Relaxed structures from a DFT study of the reaction Mg(C5H5)2(g) + H* → MgC5H5* + C5H6(g) (exchange with a surface group; the molecule's C atom bonds to the surface group's H atom, and the rest of the molecule stays on the surface) at a surface N adatom on H-covered In0.25Ga0.75N(0001)-2×2 with N adatoms

They can include metastable forms and reference structures, such as a clean host or a free molecule. Learned potentials proposed many of the starting structures, and made any amorphous part.

A slab (B3F9Ga36H15In12N51), relaxed in r2SCAN+rVV10 with the first 45 atoms held:
126
Lattice="11.3176 0 0 -5.6588 9.8013 0 0 0 30" pbc="T T F"
F 3.195 1.156 6
F 8.719 2.189 6
F -0.597 3.19 6
F -2.464 4.423 6
F 3.061 5.456 6
F 5.062 6.457 6
F 3.195 7.69 6
F -2.598 8.723 6
F -0.596 9.724 6
B 3.772 0 6.457
B -1.886 3.267 6.457
B 3.773 6.534 6.457
H 9.431 0 6.987
H 0.943 1.634 6.987
H 6.602 1.634 6.987
H 3.772 3.267 6.987
H 0.943 4.901 6.987
H 6.602 4.901 6.987
H -1.886 6.534 6.987
H -4.716 8.168 6.987
H 0.943 8.168 6.987
N 3.772 0 7.997
N 9.431 0 7.997
N 0.943 1.634 7.997
N 6.602 1.634 7.997
N -1.886 3.267 7.997
N 3.772 3.267 7.997
N 0.943 4.901 7.997
N 6.602 4.901 7.997
N -1.886 6.534 7.997
N 3.773 6.534 7.997
N -4.716 8.168 7.997
N 0.943 8.168 7.997
Ga 1.886 0 8.648
Ga 7.545 0 8.648
Ga -0.943 1.634 8.648
In 4.716 1.634 8.648
Ga 1.886 3.267 8.648
Ga 7.545 3.267 8.648
Ga -0.943 4.901 8.648
In 4.716 4.901 8.648
In -3.772 6.534 8.648
Ga 1.886 6.534 8.648
Ga -0.943 8.168 8.648
Ga 4.716 8.168 8.648
N 4.672 8.041 10.541
N 1.912 0.105 10.593
N -0.881 1.743 10.597
N 1.887 3.308 10.608
N 7.622 3.345 10.585
N -0.909 4.926 10.614
N 1.865 6.495 10.642
N -1.001 8.159 10.62
N 1.802 9.697 10.561
N 4.555 1.647 10.753
N 4.728 4.858 10.839
N -3.672 6.433 10.753
Ga 0.874 8.118 11.217
Ga 3.74 0.007 11.32
Ga 0.969 1.689 11.254
Ga -1.843 3.328 11.267
Ga 0.921 4.878 11.284
Ga 6.659 4.881 11.313
Ga -1.831 6.499 11.325
Ga 3.757 6.52 11.29
In 6.558 1.662 11.367
Ga 3.709 3.248 11.362
In -4.707 8.163 11.376
In 3.792 9.788 11.355
N 0.786 8.193 13.13
N 0.937 1.603 13.197
N 6.787 4.909 13.213
N 3.859 6.719 13.239
N 3.742 0.01 13.303
N 3.672 3.142 13.303
N -1.878 3.259 13.261
N 0.844 4.754 13.267
N -1.844 6.501 13.294
N 9.581 -0.001 13.498
N 6.486 1.78 13.478
N -4.691 8.165 13.493
Ga 1.874 0.039 13.925
Ga -0.874 1.689 13.937
Ga 1.837 3.185 13.91
Ga 7.582 3.318 13.934
In 4.772 4.888 13.866
Ga -3.714 6.512 13.911
In 1.847 6.536 13.933
Ga -0.992 8.173 13.871
Ga -0.98 4.872 14.003
In 1.844 9.791 14.043
Ga 4.638 1.626 14.084
Ga 4.79 8.175 14.159
N 1.846 0.054 15.837
N -0.821 1.818 15.845
N 1.97 3.153 15.814
N 7.54 3.35 15.832
N 7.522 6.486 15.813
N -0.999 8.179 15.776
N 4.83 4.858 15.964
N 2.011 6.621 16.024
N 7.453 0.06 16.125
N -1.067 4.952 16.197
N 4.707 1.631 16.271
N 4.83 8.058 16.314
Ga -2.024 6.711 16.538
Ga 0.994 1.655 16.551
Ga 6.771 1.759 16.65
Ga 9.328 3.202 16.596
Ga 3.736 3.377 16.62
Ga 6.666 4.922 16.59
Ga -4.49 8.151 16.563
Ga -2.008 9.661 16.56
Ga 3.785 6.305 16.701
In 9.465 0.177 16.827
In 1.064 4.843 16.786
In 0.835 8.168 16.927
N -2.828 8.173 17.764
N 8.503 1.919 17.915
N 2.986 4.778 17.927
H 0.965 1.643 18.134
H 6.765 4.941 18.164
H 0.604 7.991 18.639
H -2.845 8.16 18.78
H 8.507 2.067 18.921
H 3.067 4.718 18.94

A slab (B3C10F9Ga36H25In12MgN51), relaxed in r2SCAN+rVV10 with the first 45 atoms held:
147
Lattice="11.3176 0 0 -5.6588 9.8013 0 0 0 30" pbc="T T F"
F 3.195 1.156 6
F 8.719 2.189 6
F -0.597 3.19 6
F -2.464 4.423 6
F 3.061 5.456 6
F 5.062 6.457 6
F 3.195 7.69 6
F -2.598 8.723 6
F -0.596 9.724 6
B 3.772 0 6.457
B -1.886 3.267 6.457
B 3.773 6.534 6.457
H 9.431 0 6.987
H 0.943 1.634 6.987
H 6.602 1.634 6.987
H 3.772 3.267 6.987
H 0.943 4.901 6.987
H 6.602 4.901 6.987
H -1.886 6.534 6.987
H -4.716 8.168 6.987
H 0.943 8.168 6.987
N 3.772 0 7.997
N 9.431 0 7.997
N 0.943 1.634 7.997
N 6.602 1.634 7.997
N -1.886 3.267 7.997
N 3.772 3.267 7.997
N 0.943 4.901 7.997
N 6.602 4.901 7.997
N -1.886 6.534 7.997
N 3.773 6.534 7.997
N -4.716 8.168 7.997
N 0.943 8.168 7.997
Ga 1.886 0 8.648
Ga 7.545 0 8.648
Ga -0.943 1.634 8.648
In 4.716 1.634 8.648
Ga 1.886 3.267 8.648
Ga 7.545 3.267 8.648
Ga -0.943 4.901 8.648
In 4.716 4.901 8.648
In -3.772 6.534 8.648
Ga 1.886 6.534 8.648
Ga -0.943 8.168 8.648
Ga 4.716 8.168 8.648
N 1.917 0.111 10.587
N -0.876 1.753 10.589
N 1.888 3.316 10.611
N 7.619 3.352 10.582
N -0.905 4.928 10.611
N 1.87 6.492 10.643
N 4.665 8.029 10.55
N -0.993 8.157 10.621
N 1.794 9.689 10.562
N 4.55 1.655 10.752
N 4.717 4.865 10.846
N -3.672 6.424 10.751
Ga 0.974 1.697 11.249
Ga 0.883 8.098 11.23
Ga 3.749 0.005 11.31
In 9.452 -0.001 11.322
In 6.556 1.666 11.349
Ga -1.842 3.336 11.265
Ga 0.922 4.886 11.297
Ga 6.643 4.882 11.315
Ga -1.83 6.495 11.325
Ga 3.742 6.515 11.326
In -4.698 8.165 11.347
Ga 3.706 3.255 11.375
N 0.945 1.611 13.19
N -1.88 3.264 13.249
N 6.759 4.908 13.218
N 0.807 8.145 13.151
N 3.759 0.002 13.286
N 3.671 3.143 13.322
N 0.839 4.764 13.272
N -1.85 6.497 13.284
N 3.832 6.707 13.311
N 9.586 0.021 13.454
N 6.49 1.777 13.454
N -4.673 8.174 13.459
Ga 1.894 0.047 13.895
Ga -0.87 1.703 13.914
Ga 1.824 3.204 13.928
Ga 7.582 3.315 13.914
In 4.769 4.863 13.928
Ga -3.716 6.509 13.889
Ga -0.987 8.16 13.858
Ga -0.983 4.871 14.046
In 1.85 9.786 13.995
Ga 4.648 1.613 14.08
In 1.81 6.496 14.064
Ga 4.816 8.224 14.077
N 1.879 0.057 15.807
N -0.82 1.824 15.83
N 1.937 3.181 15.816
N 7.506 3.353 15.81
N 7.5 6.48 15.788
N -0.97 8.149 15.763
N 7.473 0.045 16.068
N -1.061 4.941 16.113
N 4.775 4.882 16.094
N 4.725 1.598 16.194
N 2.031 6.542 16.232
N 4.885 8.164 16.216
Ga 3.9 6.525 16.412
Ga 1.004 1.653 16.492
Ga 9.322 3.233 16.544
Ga -2.013 6.666 16.486
Ga -4.442 8.162 16.525
Ga -1.979 9.64 16.535
Ga 6.767 1.74 16.608
Ga 6.673 4.921 16.615
Ga 3.709 3.278 16.656
In 9.453 0.219 16.803
In 0.84 8.198 16.958
In 1.098 4.751 17.131
N -2.808 8.141 17.723
N 8.469 1.926 17.872
H 1.024 1.571 18.108
H 6.836 4.939 18.179
N 2.888 3.895 18.263
H -0.617 6.234 18.708
H -2.814 8.132 18.74
H 0.603 8.377 18.659
H 3.464 4.565 18.772
H 8.441 2.06 18.881
H -1.321 3.65 18.951
H 4.327 0.249 19.095
C -0.03 5.471 19.207
C -0.473 4.126 19.422
Mg 2.302 2.593 19.677
C 3.899 0.806 19.916
H 5.396 2.422 20.238
C 0.966 5.752 20.183
H 1.474 6.698 20.302
H -3.606 9.444 20.416
C 4.487 1.924 20.546
C 0.262 3.596 20.487
C 2.713 0.473 20.622
H 0.071 2.641 20.962
C 1.145 4.615 20.959
C 3.672 2.288 21.64
C 2.58 1.388 21.695
H 1.818 4.524 21.8
H 3.864 3.097 22.33
H 1.795 1.384 22.437

A slab (B3C10F9Ga36H25In12MgN51), relaxed in r2SCAN+rVV10 with the first 45 atoms held:
147
Lattice="11.3176 0 0 -5.6588 9.8013 0 0 0 30" pbc="T T F"
F 3.195 1.156 6
F 8.719 2.189 6
F -0.597 3.19 6
F -2.464 4.423 6
F 3.061 5.456 6
F 5.062 6.457 6
F 3.195 7.69 6
F -2.598 8.723 6
F -0.596 9.724 6
B 3.772 0 6.457
B -1.886 3.267 6.457
B 3.773 6.534 6.457
H 9.431 0 6.987
H 0.943 1.634 6.987
H 6.602 1.634 6.987
H 3.772 3.267 6.987
H 0.943 4.901 6.987
H 6.602 4.901 6.987
H -1.886 6.534 6.987
H -4.716 8.168 6.987
H 0.943 8.168 6.987
N 3.772 0 7.997
N 9.431 0 7.997
N 0.943 1.634 7.997
N 6.602 1.634 7.997
N -1.886 3.267 7.997
N 3.772 3.267 7.997
N 0.943 4.901 7.997
N 6.602 4.901 7.997
N -1.886 6.534 7.997
N 3.773 6.534 7.997
N -4.716 8.168 7.997
N 0.943 8.168 7.997
Ga 1.886 0 8.648
Ga 7.545 0 8.648
Ga -0.943 1.634 8.648
In 4.716 1.634 8.648
Ga 1.886 3.267 8.648
Ga 7.545 3.267 8.648
Ga -0.943 4.901 8.648
In 4.716 4.901 8.648
In -3.772 6.534 8.648
Ga 1.886 6.534 8.648
Ga -0.943 8.168 8.648
Ga 4.716 8.168 8.648
N 4.668 8.029 10.547
N 1.918 0.104 10.584
N -0.883 1.751 10.588
N 1.895 3.316 10.612
N 7.613 3.355 10.589
N -0.904 4.93 10.613
N 1.874 6.494 10.643
N -0.994 8.154 10.624
N 1.793 9.689 10.562
N 4.554 1.657 10.754
N 4.722 4.867 10.834
N -3.675 6.416 10.756
Ga 0.972 1.692 11.228
Ga 0.884 8.099 11.232
Ga 3.75 0.007 11.305
Ga -1.849 3.339 11.255
Ga 0.927 4.89 11.289
Ga 6.63 4.882 11.338
Ga -1.835 6.494 11.324
Ga 3.754 6.511 11.325
In 3.791 9.791 11.326
In 6.559 1.662 11.357
Ga 3.724 3.267 11.375
In -4.7 8.159 11.354
N 0.938 1.599 13.161
N -1.888 3.278 13.245
N 6.728 4.91 13.25
N 0.805 8.147 13.156
N 3.762 0.005 13.28
N 3.696 3.165 13.321
N 0.852 4.771 13.273
N -1.855 6.49 13.295
N 3.853 6.707 13.29
N 9.58 0.013 13.457
N 6.496 1.771 13.467
N -4.671 8.163 13.463
Ga 1.891 0.04 13.875
Ga -0.88 1.703 13.886
Ga 1.837 3.181 13.864
Ga 7.572 3.321 13.922
Ga -3.724 6.503 13.911
Ga -0.99 8.16 13.857
Ga -0.972 4.872 14.003
In 4.746 4.899 14.036
In 1.857 6.514 14.05
In 1.85 9.78 14.015
Ga 4.647 1.62 14.07
Ga 4.812 8.207 14.116
N 1.954 3.118 15.742
N 1.879 0.056 15.781
N -0.837 1.849 15.786
N 7.511 3.354 15.821
N 7.502 6.466 15.824
N -0.999 8.152 15.759
N 7.459 0.03 16.104
N 4.721 1.601 16.208
N -1.046 4.949 16.214
N 4.731 4.896 16.21
N 2.042 6.554 16.195
N 4.883 8.165 16.164
Ga 0.972 1.627 16.47
Ga -2.027 6.695 16.535
Ga -4.468 8.179 16.497
Ga -1.99 9.653 16.524
Ga 6.771 1.739 16.61
Ga 9.319 3.222 16.576
Ga 6.656 4.905 16.647
Ga 3.678 3.263 16.656
In 9.478 0.221 16.763
Ga 3.884 6.562 16.802
In 1.108 4.739 16.855
In 0.813 8.163 16.941
N -2.832 8.191 17.739
N 8.511 1.918 17.88
H 0.879 1.534 18.056
H 6.9 4.862 18.204
N 2.696 3.879 18.265
H 3.561 8.177 18.525
H 2.188 3.039 18.564
H 0.447 8.15 18.637
H -2.845 8.2 18.756
H 8.512 2.04 18.89
C 3.801 7.174 18.889
H 5.713 1.583 19.029
H 6.063 7.23 19.005
C 5.122 6.94 19.453
H 3.201 0.976 19.759
H 1.792 6.758 19.804
C 5.185 1.983 19.884
Mg 3.923 4.04 19.857
C 2.865 6.663 19.87
C 3.876 1.636 20.287
C 4.987 6.257 20.636
C 5.723 2.878 20.843
H 6.715 3.306 20.824
C 3.571 6.112 20.915
H 5.793 5.917 21.27
C 3.593 2.323 21.49
C 4.74 3.081 21.841
H 3.147 5.701 21.823
H 2.677 2.256 22.059
H 4.849 3.695 22.723

A slab (B3C10F9Ga36H25In12MgN51), relaxed in r2SCAN+rVV10 with the first 45 atoms held:
147
Lattice="11.3176 0 0 -5.6588 9.8013 0 0 0 30" pbc="T T F"
F 3.195 1.156 6
F 8.719 2.189 6
F -0.597 3.19 6
F -2.464 4.423 6
F 3.061 5.456 6
F 5.062 6.457 6
F 3.195 7.69 6
F -2.598 8.723 6
F -0.596 9.724 6
B 3.772 0 6.457
B -1.886 3.267 6.457
B 3.773 6.534 6.457
H 9.431 0 6.987
H 0.943 1.634 6.987
H 6.602 1.634 6.987
H 3.772 3.267 6.987
H 0.943 4.901 6.987
H 6.602 4.901 6.987
H -1.886 6.534 6.987
H -4.716 8.168 6.987
H 0.943 8.168 6.987
N 3.772 0 7.997
N 9.431 0 7.997
N 0.943 1.634 7.997
N 6.602 1.634 7.997
N -1.886 3.267 7.997
N 3.772 3.267 7.997
N 0.943 4.901 7.997
N 6.602 4.901 7.997
N -1.886 6.534 7.997
N 3.773 6.534 7.997
N -4.716 8.168 7.997
N 0.943 8.168 7.997
Ga 1.886 0 8.648
Ga 7.545 0 8.648
Ga -0.943 1.634 8.648
In 4.716 1.634 8.648
Ga 1.886 3.267 8.648
Ga 7.545 3.267 8.648
Ga -0.943 4.901 8.648
In 4.716 4.901 8.648
In -3.772 6.534 8.648
Ga 1.886 6.534 8.648
Ga -0.943 8.168 8.648
Ga 4.716 8.168 8.648
N 4.668 8.029 10.547
N 1.918 0.105 10.583
N -0.883 1.752 10.587
N 1.895 3.317 10.612
N 7.613 3.356 10.589
N -0.904 4.93 10.612
N 1.874 6.494 10.643
N -0.994 8.154 10.624
N 1.793 9.689 10.562
N 4.554 1.658 10.754
N 4.722 4.867 10.834
N -3.675 6.416 10.756
Ga 0.972 1.693 11.228
Ga 0.884 8.099 11.232
Ga 3.75 0.007 11.305
Ga -1.849 3.339 11.256
Ga 0.926 4.89 11.289
Ga 6.63 4.882 11.338
Ga -1.835 6.494 11.324
Ga 3.754 6.511 11.326
In 3.791 9.792 11.326
In 6.559 1.662 11.357
Ga 3.724 3.267 11.376
In -4.7 8.159 11.353
N 0.938 1.6 13.161
N -1.888 3.279 13.245
N 6.728 4.91 13.25
N 0.805 8.147 13.155
N 3.762 0.006 13.28
N 3.697 3.166 13.321
N 0.851 4.771 13.273
N -1.855 6.49 13.295
N 3.853 6.707 13.29
N 9.58 0.014 13.456
N 6.496 1.771 13.467
N -4.671 8.164 13.462
Ga 1.891 0.041 13.874
Ga -0.881 1.704 13.886
Ga 1.837 3.181 13.865
Ga 7.572 3.321 13.923
Ga -3.724 6.504 13.909
Ga -0.99 8.16 13.856
Ga -0.973 4.873 14.007
In 4.746 4.9 14.039
In 1.857 6.514 14.049
In 1.85 9.78 14.016
Ga 4.647 1.62 14.071
Ga 4.812 8.208 14.116
N 1.954 3.118 15.743
N 1.88 0.057 15.78
N -0.838 1.85 15.785
N 7.51 3.354 15.822
N 7.502 6.467 15.821
N -0.998 8.152 15.758
N 7.459 0.03 16.106
N 4.721 1.602 16.209
N -1.047 4.95 16.207
N 4.732 4.896 16.213
N 2.043 6.553 16.194
N 4.883 8.167 16.161
Ga 0.972 1.626 16.47
Ga -2.027 6.696 16.534
Ga -4.467 8.179 16.494
Ga -1.99 9.652 16.523
Ga 6.772 1.739 16.612
Ga 9.318 3.223 16.575
Ga 6.657 4.907 16.649
Ga 3.678 3.264 16.659
In 9.478 0.221 16.764
Ga 3.884 6.565 16.802
In 1.108 4.739 16.854
In 0.814 8.162 16.941
N -2.831 8.191 17.737
N 8.51 1.919 17.88
H 0.877 1.529 18.056
H 6.908 4.872 18.203
N 2.689 3.874 18.269
H 3.518 8.183 18.523
H 2.183 3.03 18.56
H 0.454 8.137 18.638
H -2.846 8.201 18.754
H 8.514 2.037 18.891
C 3.794 7.189 18.885
H 5.491 1.49 18.968
H 6.057 7.3 18.97
C 5.13 6.989 19.432
H 1.81 6.728 19.832
C 5.085 1.945 19.861
Mg 3.903 4.043 19.87
C 2.886 6.654 19.879
H 3.06 1.026 19.993
C 3.814 1.677 20.416
H 6.757 3.245 20.565
C 5.029 6.301 20.614
C 5.76 2.857 20.713
C 3.623 6.122 20.915
H 5.853 5.971 21.23
C 3.693 2.426 21.61
C 4.901 3.144 21.801
H 3.223 5.705 21.831
H 2.844 2.42 22.279
H 5.128 3.79 22.636

A slab (B3C5F9Ga36H19In12MgN51), relaxed in r2SCAN+rVV10 with the first 45 atoms held:
136
Lattice="11.3176 0 0 -5.6588 9.8013 0 0 0 30" pbc="T T F"
F 3.195 1.156 6
F 8.719 2.189 6
F -0.597 3.19 6
F -2.464 4.423 6
F 3.061 5.456 6
F 5.062 6.457 6
F 3.195 7.69 6
F -2.598 8.723 6
F -0.596 9.724 6
B 3.772 0 6.457
B -1.886 3.267 6.457
B 3.773 6.534 6.457
H 9.431 0 6.987
H 0.943 1.634 6.987
H 6.602 1.634 6.987
H 3.772 3.267 6.987
H 0.943 4.901 6.987
H 6.602 4.901 6.987
H -1.886 6.534 6.987
H -4.716 8.168 6.987
H 0.943 8.168 6.987
N 3.772 0 7.997
N 9.431 0 7.997
N 0.943 1.634 7.997
N 6.602 1.634 7.997
N -1.886 3.267 7.997
N 3.772 3.267 7.997
N 0.943 4.901 7.997
N 6.602 4.901 7.997
N -1.886 6.534 7.997
N 3.773 6.534 7.997
N -4.716 8.168 7.997
N 0.943 8.168 7.997
Ga 1.886 0 8.648
Ga 7.545 0 8.648
Ga -0.943 1.634 8.648
In 4.716 1.634 8.648
Ga 1.886 3.267 8.648
Ga 7.545 3.267 8.648
Ga -0.943 4.901 8.648
In 4.716 4.901 8.648
In -3.772 6.534 8.648
Ga 1.886 6.534 8.648
Ga -0.943 8.168 8.648
Ga 4.716 8.168 8.648
N 4.672 8.041 10.541
N 1.912 0.105 10.593
N -0.881 1.743 10.597
N 1.886 3.308 10.607
N 7.622 3.344 10.585
N -0.91 4.926 10.614
N 1.865 6.496 10.642
N -1.002 8.16 10.619
N 1.802 9.698 10.561
N 4.556 1.646 10.753
N 4.728 4.858 10.839
N -3.671 6.433 10.752
Ga 0.873 8.119 11.216
Ga 3.74 0.007 11.321
Ga 0.968 1.688 11.254
Ga -1.842 3.328 11.269
Ga 0.92 4.878 11.283
Ga 6.662 4.881 11.312
Ga -1.831 6.5 11.326
Ga 3.757 6.521 11.289
In 6.557 1.663 11.37
Ga 3.708 3.247 11.361
In -4.707 8.163 11.377
In 3.792 9.788 11.356
N 0.784 8.198 13.128
N 0.936 1.601 13.197
N 6.791 4.909 13.212
N 3.859 6.72 13.237
N 3.742 0.012 13.305
N 3.67 3.141 13.302
N -1.877 3.259 13.263
N 0.843 4.752 13.264
N -1.843 6.502 13.296
N 6.485 1.783 13.482
N -4.691 8.164 13.494
N 3.921 9.8 13.498
Ga 1.874 0.039 13.926
Ga -0.875 1.688 13.938
Ga 1.836 3.184 13.91
Ga 7.584 3.319 13.937
In 4.773 4.887 13.854
Ga -3.712 6.512 13.912
In 1.844 6.536 13.924
Ga -0.992 8.176 13.872
Ga -0.978 4.872 14.007
In 1.843 9.791 14.045
Ga 4.637 1.63 14.091
Ga 4.79 8.174 14.159
N 1.844 0.052 15.838
N -0.823 1.814 15.847
N 1.964 3.146 15.814
N 7.545 3.353 15.837
N 7.528 6.487 15.816
N -1.001 8.184 15.779
N 4.842 4.858 15.948
N 2.003 6.634 16.011
N 7.451 0.067 16.128
N -1.058 4.953 16.2
N 4.703 1.639 16.273
N 4.83 8.055 16.309
Ga -2.018 6.71 16.539
Ga 0.991 1.652 16.552
Ga 6.766 1.765 16.65
Ga 9.335 3.203 16.598
Ga 3.726 3.4 16.626
Ga 6.666 4.924 16.584
Ga -4.491 8.15 16.562
Ga -2.009 9.667 16.561
Ga 3.774 6.29 16.68
In 9.464 0.174 16.826
In 1.086 4.847 16.795
In 0.834 8.172 16.924
N -2.828 8.173 17.769
N 8.504 1.92 17.921
N 3.001 4.78 17.939
H 0.965 1.645 18.138
H 6.731 4.945 18.167
H 0.63 7.978 18.643
H -2.842 8.162 18.785
H 8.514 2.07 18.928
Mg 3.414 5.192 19.774
H 5.63 7.16 20.413
H 3.109 8.07 20.695
C 4.817 6.646 20.907
C 3.49 7.125 21.054
C 4.896 5.372 21.525
H 5.78 4.756 21.595
C 2.746 6.147 21.762
H 1.707 6.224 22.048
C 3.615 5.062 22.055
H 3.357 4.174 22.614
